Relaxed structures: I-42d CdSnAs2(110) on Fm-3m Cs2TeCl6(110)

3 cells of CdSnAs2(110) on 2 of Cs2TeCl6(110), with [1-11] along [1-10]; the film is strained by +0.0% and −2.1% in the plane and +0.7% along its normal. The learned potential PET-MAD placed the film on the substrate, for up to three pairs of terminations. DFT then relaxed up to 6 Å on each side of the interface, with the rest of the substrate held and the rest of the film rigid, and the same atoms of each slab alone.

The interface (66 As, 33 Cd, 60 Cl, 20 Cs, 33 Sn and 10 Te atoms), relaxed in r2SCAN+rVV10:
222
Lattice="7.3418 0 0 0 20.7657 0 0 0 56" pbc="T T F"
Cl 1.858 0 6.778
Cl 5.487 0.002 6.78
Cl 1.858 10.383 6.778
Cl 5.487 10.384 6.78
Te 0.002 -0.001 8.479
Cl 7.341 2.558 8.548
Cl 7.338 7.821 8.539
Te 0.002 10.382 8.479
Cl 7.341 12.941 8.548
Cl 7.338 18.204 8.539
Cs 3.675 2.466 8.648
Cs 3.675 7.914 8.639
Cs 3.675 12.849 8.648
Cs 3.675 18.297 8.639
Cl 1.881 5.19 10.388
Cl 5.457 5.191 10.382
Cl 1.79 10.376 10.365
Cl 5.554 10.378 10.364
Cl 1.881 15.573 10.388
Cl 5.457 15.574 10.382
Cl 1.79 20.759 10.365
Cl 5.554 20.761 10.364
Cs 0 2.596 12.226
Cl 3.671 2.641 12.226
Te 3.671 5.191 12.226
Cl 3.671 7.742 12.226
Cs 0 7.787 12.226
Cs 0 12.979 12.226
Cl 3.671 13.024 12.226
Te 3.671 15.574 12.226
Cl 3.671 18.124 12.226
Cs 0 18.17 12.226
Cl 1.868 5.191 14.03
Cl 5.474 5.191 14.03
Cl 1.868 15.574 14.03
Cl 5.474 15.574 14.03
Cl 1.803 0 14.094
Cl 5.539 0 14.094
Cl 1.803 10.383 14.094
Cl 5.539 10.383 14.094
Te 0 0 15.897
Cl 0 2.55 15.897
Cs 3.671 2.596 15.897
Cl 0 7.833 15.897
Cs 3.671 7.787 15.897
Te 0 10.383 15.897
Cl 0 12.933 15.897
Cs 3.671 12.979 15.897
Cl 0 18.215 15.897
Cs 3.671 18.17 15.897
Cl 1.803 0 17.701
Cl 5.539 0 17.701
Cl 1.803 10.383 17.701
Cl 5.539 10.383 17.701
Cl 1.868 5.191 17.765
Cl 5.474 5.191 17.765
Cl 1.868 15.574 17.765
Cl 5.474 15.574 17.765
Cs 0.058 7.705 19.529
Cs 0.049 13.051 19.506
Cl 3.672 18.157 19.526
Cl 3.707 2.596 19.569
Te 3.687 5.148 19.571
Cl 3.689 7.706 19.625
Cl 3.682 13.055 19.564
Te 3.671 15.631 19.55
Cs 7.297 18.297 19.707
Cs 0.048 2.394 19.756
Cl 5.815 10.402 21.092
Cl 1.77 15.691 21.316
Cl 1.835 5.099 21.371
Cl 5.48 5.135 21.385
Cl 5.438 15.674 21.404
Cl 1.793 10.365 21.557
Cl 1.724 20.513 21.595
Cl 5.468 20.685 22.266
Cl 7.049 7.881 23.084
Te 7.091 10.403 23.136
Cl 7.06 12.944 23.057
Cs 3.355 13.191 23.09
Cl 0.188 2.416 23.298
Cs 3.734 2.673 23.3
Cs 3.334 7.566 23.347
Cs 3.488 18.056 23.326
Te 0.077 20.754 23.898
Cl 7.096 18.198 23.999
Cl 4.834 10.432 24.141
Cl 2.544 0.035 25.094
Cl 1.919 10.806 25.189
Cl 6.786 4.629 25.509
As 6.233 0.364 26.392
As 1.45 7.181 26.611
As 3.885 14.067 26.61
As 3.698 3.624 26.937
As 1.418 17.357 26.924
Sn 6.199 2.935 27.133
As 6.339 10.442 27.067
Cd 1.179 19.994 27.302
Sn 1.413 9.593 27.408
Cd 3.648 6.21 27.549
Cd 6.1 13.017 27.483
Sn 3.741 16.384 27.548
Cd 0.516 6.366 28.932
Cd 2.933 13.336 29.024
Cd 5.232 20.236 29.049
As 2.72 0.261 29.166
Sn 2.67 2.874 29.169
As 0.214 3.738 29.223
As 0.386 14.064 29.241
Sn 0.354 16.66 29.201
As 5.264 17.613 29.212
As 5.323 7.145 29.295
Sn 5.229 9.75 29.272
As 2.817 10.721 29.274
As 6.47 0.22 31.324
As 3.925 3.685 31.333
As 1.558 7.099 31.331
Cd 6.407 2.852 31.412
Sn 4.04 6.288 31.393
Cd 1.583 9.729 31.39
As 6.462 10.621 31.403
Sn 6.505 13.211 31.39
As 4.036 14.065 31.36
Cd 4.017 16.689 31.402
As 1.543 17.548 31.357
Sn 1.611 20.145 31.367
As 2.811 0.252 33.513
Sn 0.367 6.299 33.537
As 5.258 7.174 33.513
Sn 2.814 13.22 33.537
As 0.364 14.096 33.513
Sn 5.261 20.142 33.537
Cd 2.825 2.874 33.564
As 0.332 3.688 33.563
Cd 5.273 9.796 33.564
As 2.78 10.61 33.563
Cd 0.378 16.718 33.564
As 5.227 17.532 33.563
As 6.451 0.227 35.705
Sn 6.485 2.837 35.729
Cd 4.05 6.338 35.704
As 1.556 7.149 35.705
Sn 1.591 9.758 35.729
Cd 6.498 13.259 35.704
As 4.003 14.071 35.705
Sn 4.038 16.68 35.729
Cd 1.603 20.181 35.704
As 4.035 3.715 35.752
As 6.482 10.637 35.752
As 1.588 17.559 35.752
As 2.78 0.228 37.921
Sn 2.814 2.838 37.895
As 0.364 3.713 37.871
Cd 0.378 6.335 37.922
As 5.227 7.149 37.921
Sn 5.261 9.759 37.895
As 2.811 10.635 37.871
Cd 2.825 13.257 37.922
As 0.332 14.071 37.921
Sn 0.367 16.681 37.895
As 5.258 17.557 37.871
Cd 5.273 20.179 37.922
As 6.482 0.254 40.11
Cd 6.498 2.877 40.063
As 4.003 3.688 40.063
Sn 4.038 6.297 40.087
As 1.588 7.176 40.11
Cd 1.603 9.799 40.063
As 6.451 10.61 40.063
Sn 6.485 13.219 40.087
As 4.035 14.098 40.11
Cd 4.05 16.72 40.063
As 1.556 17.532 40.063
Sn 1.591 20.141 40.087
As 2.811 0.252 42.229
As 5.258 7.174 42.229
As 0.364 14.096 42.229
Cd 2.825 2.874 42.28
As 0.332 3.688 42.279
Sn 0.367 6.299 42.253
Cd 5.273 9.796 42.28
As 2.78 10.61 42.279
Sn 2.814 13.22 42.253
Cd 0.378 16.718 42.28
As 5.227 17.532 42.279
Sn 5.261 20.142 42.253
Sn 6.471 2.84 44.428
Cd 4.039 6.308 44.385
Sn 1.577 9.762 44.428
Cd 6.486 13.23 44.385
Sn 4.024 16.684 44.428
Cd 1.591 20.152 44.385
As 6.44 0.227 44.453
As 4.004 3.682 44.466
As 1.546 7.149 44.453
As 6.451 10.604 44.466
As 3.993 14.071 44.453
As 1.557 17.526 44.466
As 2.844 0.181 46.591
Sn 2.801 2.795 46.643
As 0.36 3.719 46.554
As 5.291 7.103 46.591
Sn 5.249 9.717 46.643
As 2.807 10.641 46.554
As 0.396 14.025 46.591
Sn 0.354 16.639 46.643
As 5.254 17.563 46.554
Cd 0.479 6.349 46.785
Cd 2.926 13.271 46.785
Cd 5.373 20.193 46.785
Cd 6.193 2.519 48.304
Sn 3.626 6.118 48.314
Cd 1.298 9.441 48.304
Sn 6.073 13.04 48.314
Cd 3.746 16.363 48.304
Sn 1.179 19.962 48.314
As 3.832 3.596 48.909
As 6.28 10.517 48.909
As 1.385 17.439 48.909
As 6.349 0.084 49.187
As 1.454 7.006 49.187
As 3.901 13.928 49.187

The strained slab of I-42d CdSnAs2(110) alone (66 As, 33 Cd and 33 Sn atoms), relaxed in r2SCAN+rVV10:
132
Lattice="7.3418 0 0 0 20.7657 0 0 0 35.84" pbc="T T F"
As 6.275 0.178 6.607
As 1.38 7.101 6.607
As 3.828 14.023 6.606
As 3.842 3.546 6.937
As 6.29 10.468 6.937
As 1.395 17.389 6.937
Sn 6.148 2.508 7.531
Cd 3.609 6.127 7.523
Sn 1.254 9.43 7.531
Cd 6.056 13.05 7.523
Sn 3.701 16.352 7.531
Cd 1.162 19.971 7.523
Cd 0.45 6.428 9.026
Cd 2.897 13.35 9.026
Cd 5.344 20.272 9.026
Sn 2.74 2.845 9.2
As 0.297 3.777 9.224
Sn 5.187 9.768 9.2
As 2.744 10.7 9.224
Sn 0.293 16.689 9.2
As 5.191 17.621 9.224
As 2.803 0.239 9.268
As 5.251 7.161 9.268
As 0.356 14.083 9.268
As 6.447 0.21 11.374
Cd 6.436 2.844 11.417
As 3.955 3.703 11.366
Sn 4.03 6.304 11.409
As 1.553 7.132 11.374
Cd 1.541 9.766 11.417
As 6.402 10.625 11.366
Sn 6.477 13.226 11.409
As 4 14.053 11.374
Cd 3.989 16.688 11.417
As 1.508 17.547 11.366
Sn 1.582 20.148 11.409
As 2.794 0.262 13.535
As 5.242 7.184 13.535
As 0.347 14.105 13.535
Cd 2.808 2.884 13.586
As 0.315 3.698 13.585
Sn 0.35 6.308 13.559
Cd 5.256 9.805 13.586
As 2.763 10.62 13.585
Sn 2.797 13.23 13.559
Cd 0.361 16.727 13.586
As 5.21 17.542 13.585
Sn 5.245 20.152 13.559
As 6.434 0.236 15.727
Cd 4.033 6.347 15.726
As 1.539 7.158 15.727
Cd 6.481 13.269 15.726
As 3.986 14.08 15.727
Cd 1.586 20.191 15.726
Sn 6.468 2.846 15.75
As 4.018 3.725 15.774
Sn 1.574 9.768 15.75
As 6.465 10.647 15.774
Sn 4.021 16.69 15.75
As 1.571 17.568 15.774
As 2.763 0.237 17.943
Sn 2.797 2.847 17.917
As 0.347 3.723 17.893
Cd 0.361 6.344 17.944
As 5.21 7.159 17.943
Sn 5.245 9.769 17.917
As 2.794 10.644 17.893
Cd 2.808 13.266 17.944
As 0.315 14.081 17.943
Sn 0.35 16.691 17.917
As 5.242 17.566 17.893
Cd 5.256 20.188 17.944
As 6.465 0.264 20.132
Cd 6.481 2.886 20.084
As 3.986 3.697 20.085
Sn 4.021 6.307 20.108
As 1.571 7.186 20.132
Cd 1.586 9.808 20.084
As 6.434 10.619 20.085
Sn 6.468 13.229 20.108
As 4.018 14.107 20.132
Cd 4.033 16.73 20.084
As 1.539 17.541 20.085
Sn 1.574 20.151 20.108
As 2.794 0.262 22.251
Cd 2.808 2.884 22.302
As 0.315 3.698 22.301
Sn 0.35 6.308 22.275
As 5.242 7.184 22.251
Cd 5.256 9.805 22.302
As 2.763 10.62 22.301
Sn 2.797 13.23 22.275
As 0.347 14.105 22.251
Cd 0.361 16.727 22.302
As 5.21 17.542 22.301
Sn 5.245 20.152 22.275
Sn 6.454 2.85 24.45
Cd 4.022 6.318 24.407
Sn 1.56 9.772 24.45
Cd 6.469 13.24 24.407
Sn 4.007 16.694 24.45
Cd 1.575 20.162 24.407
As 6.423 0.236 24.474
As 3.987 3.692 24.488
As 1.529 7.158 24.474
As 6.434 10.614 24.488
As 3.976 14.08 24.474
As 1.54 17.536 24.488
As 2.827 0.191 26.612
As 0.343 3.728 26.576
As 5.274 7.113 26.612
As 2.79 10.65 26.576
As 0.379 14.034 26.612
As 5.237 17.572 26.576
Sn 2.784 2.804 26.665
Sn 5.232 9.726 26.665
Sn 0.337 16.648 26.665
Cd 0.462 6.359 26.807
Cd 2.909 13.281 26.807
Cd 5.356 20.203 26.807
Cd 6.176 2.528 28.325
Sn 3.609 6.128 28.335
Cd 1.282 9.45 28.325
Sn 6.056 13.05 28.335
Cd 3.729 16.372 28.325
Sn 1.162 19.971 28.335
As 3.815 3.605 28.931
As 6.263 10.527 28.931
As 1.368 17.449 28.931
As 6.332 0.093 29.209
As 1.437 7.015 29.209
As 3.884 13.937 29.209
